Relaxed structures: P-3m1 CaI2(0001) on F-43m GaSb(111)A

4 cells of CaI2(0001) on 4 of GaSb(111)A, with [1-210] along [10-1]; the film is strained by −3.4% and −3.4% in the plane and +2.9% along its normal. The learned potential PET-MAD placed the film on the substrate, for up to three pairs of terminations. DFT then relaxed up to 6 Å on each side of the interface, with the rest of the substrate held and the rest of the film rigid, and the same atoms of each slab alone.

The interface (12 Ca, 28 Ga, 24 I and 28 Sb atoms), relaxed in r2SCAN+rVV10:
92
Lattice="8.6404 0 0 -4.3202 7.4828 0 0 0 60.48" pbc="T T F"
Sb 4.328 2.41 7.657
Sb -2.087 6.268 7.663
Sb 2.109 6.266 7.668
Ga 2.681 4.026 8.885
Ga 5.975 4.029 8.885
Ga 4.331 6.895 8.887
Ga 0.008 7.478 8.859
Sb 0.008 0.006 11.479
Sb -2.148 3.733 11.48
Sb 2.162 3.735 11.481
Sb 0.007 7.478 11.507
Ga 2.177 1.242 12.374
Ga 6.477 1.24 12.374
Ga 0.006 4.994 12.374
Ga 4.328 4.988 12.389
Sb 2.16 1.247 15.032
Sb 6.48 1.247 15.032
Sb 0 4.989 15.032
Sb 4.32 4.989 15.032
Ga 0 2.494 15.913
Ga 4.32 2.494 15.913
Ga -2.16 6.236 15.913
Ga 2.16 6.236 15.913
Sb 0 2.494 18.559
Sb 4.32 2.494 18.559
Sb -2.16 6.236 18.559
Sb 2.16 6.236 18.559
Ga 0 0 19.441
Ga 4.32 0 19.441
Ga -2.16 3.741 19.441
Ga 2.16 3.741 19.441
Sb 0 0 22.087
Sb 4.32 0 22.087
Sb -2.16 3.741 22.087
Sb 2.16 3.741 22.087
Ga 2.16 1.247 22.968
Ga 6.48 1.247 22.968
Ga 0 4.989 22.968
Ga 4.32 4.989 22.968
Sb 2.16 1.247 25.614
Sb 6.48 1.247 25.614
Sb 0 4.989 25.614
Sb 4.32 4.989 25.614
Ga -0.003 2.496 26.073
Ga 4.317 2.526 26.626
Ga -2.189 6.223 26.625
Ga 2.188 6.221 26.624
Sb -0.002 2.502 28.563
Sb 4.309 2.617 29.388
Sb -2.266 6.196 29.388
Sb 2.244 6.196 29.39
Ga 4.304 0.016 29.551
Ga -0.021 0.406 30.176
Ga -1.812 3.55 30.168
Ga 1.807 3.572 30.171
Sb -0.003 2.513 32.026
I 4.424 0.045 34.9
I -2.104 3.819 34.942
I 2.297 3.806 34.921
I -4.212 7.475 34.938
Ca 0.101 2.539 36.705
Ca 4.419 2.539 36.776
Ca -2.052 6.286 36.789
Ca 2.262 6.278 36.775
I 2.246 1.308 38.595
I 6.598 1.3 38.588
I 0.108 5.013 38.594
I 4.422 5.033 38.623
I 0.106 0.047 42.061
I 4.427 0.047 42.061
I -2.054 3.789 42.061
I 2.266 3.789 42.061
Ca 0.106 2.541 43.909
Ca 4.426 2.541 43.909
Ca -2.054 6.283 43.909
Ca 2.266 6.283 43.909
I 2.266 1.294 45.756
I 6.587 1.294 45.756
I 0.106 5.036 45.756
I 4.426 5.036 45.756
I 0.106 0.045 49.237
I 4.426 0.045 49.237
I -2.054 3.787 49.237
I 2.266 3.787 49.237
Ca 0.108 2.538 51.079
Ca 4.428 2.538 51.079
Ca -2.052 6.279 51.079
Ca 2.268 6.279 51.079
I 2.268 1.292 52.915
I 6.588 1.292 52.915
I 0.108 5.034 52.915
I 4.428 5.034 52.915

The strained slab of P-3m1 CaI2(0001) alone (12 Ca and 24 I atoms), relaxed in r2SCAN+rVV10:
36
Lattice="8.6404 0 0 -4.3202 7.4828 0 0 0 32" pbc="T T F"
I 0.115 0.053 6.997
I 4.433 0.055 6.997
I -2.046 3.796 6.998
I 2.273 3.795 6.996
Ca 0.114 2.549 8.832
Ca 4.435 2.548 8.834
Ca -2.046 6.29 8.84
Ca 2.273 6.29 8.833
I 2.276 1.306 10.678
I 6.597 1.303 10.676
I 0.118 5.045 10.677
I 4.435 5.045 10.676
I 0.115 0.054 14.151
I 4.436 0.054 14.151
I -2.045 3.796 14.151
I 2.276 3.796 14.151
Ca 0.115 2.549 15.998
Ca 4.436 2.549 15.998
Ca -2.045 6.29 15.998
Ca 2.275 6.29 15.998
I 2.276 1.302 17.845
I 6.596 1.302 17.845
I 0.115 5.043 17.845
I 4.436 5.043 17.845
I 0.115 0.052 21.327
I 4.436 0.052 21.327
I -2.045 3.794 21.327
I 2.275 3.794 21.327
Ca 0.117 2.545 23.169
Ca 4.437 2.545 23.169
Ca -2.043 6.287 23.169
Ca 2.277 6.287 23.169
I 2.277 1.299 25.004
I 6.597 1.299 25.004
I 0.117 5.041 25.004
I 4.437 5.041 25.004
